Relaxed surfaces of SiBe2S4 (I-4)

Miller indices refer to the conventional cell with roughly a = 4.9 Å, c = 9.8 Å. A slab's termination, or an adsorbate's site, needn't be the most stable one. Unless it was free, the lattice is the bulk crystal's, which may come from another functional.

A (112) slab (8 Be, 16 S and 4 Si atoms), relaxed in r2SCAN with the first 7 atoms held:
28
Lattice="6.0468 0 0 0 6.9095 0 0 0 25.0941" pbc="T T F"
S 5.143 1.724 12.531
S 5.133 5.186 12.546
S 2.148 3.464 12.557
S 2.144 6.9 12.563
Be 0.125 0 13.258
Si 0.125 3.455 13.258
Be 3.149 5.182 13.258
S 3.404 1.756 6.612
S 0.094 3.718 6.72
S 3.098 5.236 6.834
Si 4.233 3.46 7.543
Be 3.656 0.144 7.714
Be 1.319 4.84 7.736
S 4.115 0.022 9.725
S 1.059 1.709 9.658
S 4.129 3.468 9.719
S 1.07 5.171 9.727
Si 2.1 0.005 10.438
Be 5.116 1.769 10.405
Be 2.126 3.424 10.41
S 0.197 6.837 15.332
S 0.172 3.415 15.42
S 3.165 5.129 15.367
Be 1.153 1.626 15.716
Be 4.165 3.397 15.711
S 3.157 1.668 15.883
Si 4.32 6.696 16.413
S 4.577 6.356 18.321

A (110) slab (16 Be, 32 S and 8 Si atoms), relaxed in r2SCAN:
56
Lattice="6.9095 0 0 0 9.9255 0 0 0 27.5391" pbc="T T F"
S 1.719 8.836 7.202
S 5.109 3.633 7.345
S 5.272 0.199 7.542
S 1.808 5.079 7.545
Be 1.75 6.972 7.555
Be 3.37 0.016 8.542
Be 6.374 4.732 8.543
Si 3.798 4.758 8.484
Si 0.192 9.856 8.5
S 1.739 1.502 8.594
S 5.132 6.471 8.602
Be 1.726 2.65 10.324
Be 5.196 7.635 10.34
S 3.469 8.823 10.329
S 3.44 3.849 10.394
S 6.891 3.832 10.36
S 0.048 8.781 10.357
Be 0.015 0.152 12.041
Si 3.446 0.164 12.049
S 1.719 1.422 12.038
S 5.191 1.403 12.028
S 1.727 6.382 12.043
S 5.173 6.394 12.039
Be 3.452 5.137 12.055
Si 6.897 5.131 12.052
Be 5.188 2.64 13.759
S 3.468 3.864 13.765
S 6.9 3.865 13.775
Be 1.722 7.603 13.781
S 0.009 8.828 13.764
S 3.441 8.827 13.774
Si 0.013 0.168 15.487
Be 3.457 0.174 15.484
S 1.736 1.431 15.5
S 5.183 1.419 15.496
Si 3.463 5.127 15.49
Be 6.894 5.115 15.498
S 1.719 6.366 15.511
S 5.191 6.385 15.501
S 3.47 8.812 17.145
Be 1.714 2.672 17.2
S 6.861 3.818 17.182
S 3.441 3.86 17.21
Be 5.184 7.613 17.215
S 0.018 8.795 17.179
S 1.778 1.508 18.937
S 5.171 6.465 18.945
Si 6.717 4.893 19.039
Be 3.539 4.978 18.997
Be 0.536 9.694 18.997
Si 3.111 9.721 19.055
S 5.102 0.117 19.994
Be 5.16 2.01 19.984
S 1.637 5.162 19.997
S 1.8 8.596 20.194
S 5.191 3.873 20.337

A (112) slab (8 Be, 16 S and 4 Si atoms), relaxed in r2SCAN with the first 14 atoms held:
28
Lattice="6.0468 0 0 0 6.9095 0 0 0 22.9536" pbc="T T F"
S 4.122 0.009 9.722
S 1.06 1.731 9.711
S 4.118 3.445 9.728
S 1.07 5.179 9.695
Si 2.099 0 10.423
Be 5.123 1.727 10.423
Be 2.099 3.455 10.423
S 5.143 1.724 12.531
S 5.133 5.186 12.546
S 2.148 3.464 12.557
S 2.144 6.9 12.563
Be 0.125 0 13.258
Si 0.125 3.455 13.258
Be 3.149 5.182 13.258
S 3.508 1.685 6.605
S 5.906 4.078 6.567
S 5.887 6.209 6.56
S 2.97 5.164 6.823
Si 4.023 3.442 7.569
Be 4.083 6.832 7.572
Be 1.192 5.228 7.707
S 0.191 6.832 15.336
S 0.149 3.392 15.41
S 3.174 5.1 15.37
Be 1.163 1.612 15.648
Be 4.124 3.34 15.609
S 3.138 1.642 15.921
Si 4.342 6.636 16.583

A (103) slab (8 Be, 16 S and 4 Si atoms), relaxed in r2SCAN with the first 12 atoms held:
28
Lattice="4.8858 0 0 -2.4429 8.8509 0 0 0 24.0323" pbc="T T F"
Be 2.443 3.543 9.963
S 1.231 5.264 10.319
Be 2.443 6.957 10.648
S 1.225 8.645 10.98
Si 0 1.52 11.333
S 3.655 3.234 11.693
S -1.225 6.638 12.339
Be 0 8.348 12.702
S 1.231 1.218 13.059
Be 2.443 2.911 13.387
S 1.225 4.6 13.719
Si 2.443 6.325 14.072
S 1.082 5.995 6.833
S 3.941 0.582 7.123
Be 2.093 7.628 7.563
Be -0.216 2.006 8.159
S 3.643 3.807 8.244
Si 0.001 5.572 8.523
S -1.229 7.293 9.005
S 1.243 1.803 9.648
S 1.266 8.085 14.458
S 3.676 2.557 15.092
Be 0.031 4.353 15.463
Be -0.169 7.801 15.819
S -1.232 6.049 15.868
Si 2.119 2.286 16.462
S 1.619 0.396 17.077
S 1.059 3.828 17.25

A (001) slab (12 Be, 24 S and 6 Si atoms), relaxed in r2SCAN with the first 16 atoms held:
42
Lattice="6.9095 0 0 0 6.9095 0 0 0 28.6082" pbc="T T F"
Be 5.182 1.727 11.823
Be 1.727 5.182 11.823
S 3.464 1.724 13.044
S 6.9 1.731 13.044
S 0.009 5.179 13.044
S 3.445 5.186 13.044
Si 0 0 14.304
Be 3.455 0 14.304
Be 0 3.455 14.304
Si 3.455 3.455 14.304
S 1.731 0.009 15.564
S 1.724 3.445 15.564
S 5.186 3.464 15.564
S 5.179 6.9 15.564
Be 1.727 1.727 16.785
Be 5.182 5.182 16.785
Be 5.182 5.182 7.781
S 0.038 1.71 8.035
S 3.417 1.745 8.035
S 0.125 5.148 8.068
S 3.329 5.217 8.068
Si 3.433 0.15 9.338
Si 0.022 3.305 9.338
Be 0.005 0.131 9.362
Be 3.449 3.324 9.362
S 1.714 0.005 10.614
S 1.741 3.45 10.614
S 5.197 3.47 10.606
S 5.168 6.895 10.606
S 3.471 1.713 17.999
S 6.893 1.741 17.999
S 0.005 5.197 17.991
S 3.449 5.167 17.991
Be 3.324 3.46 19.244
Be 0.13 6.905 19.244
Si 0.15 3.477 19.266
Si 3.305 6.887 19.266
S 5.217 3.58 20.537
S 5.147 6.784 20.537
S 1.745 3.492 20.569
S 1.71 6.872 20.569
Be 5.182 1.727 20.822
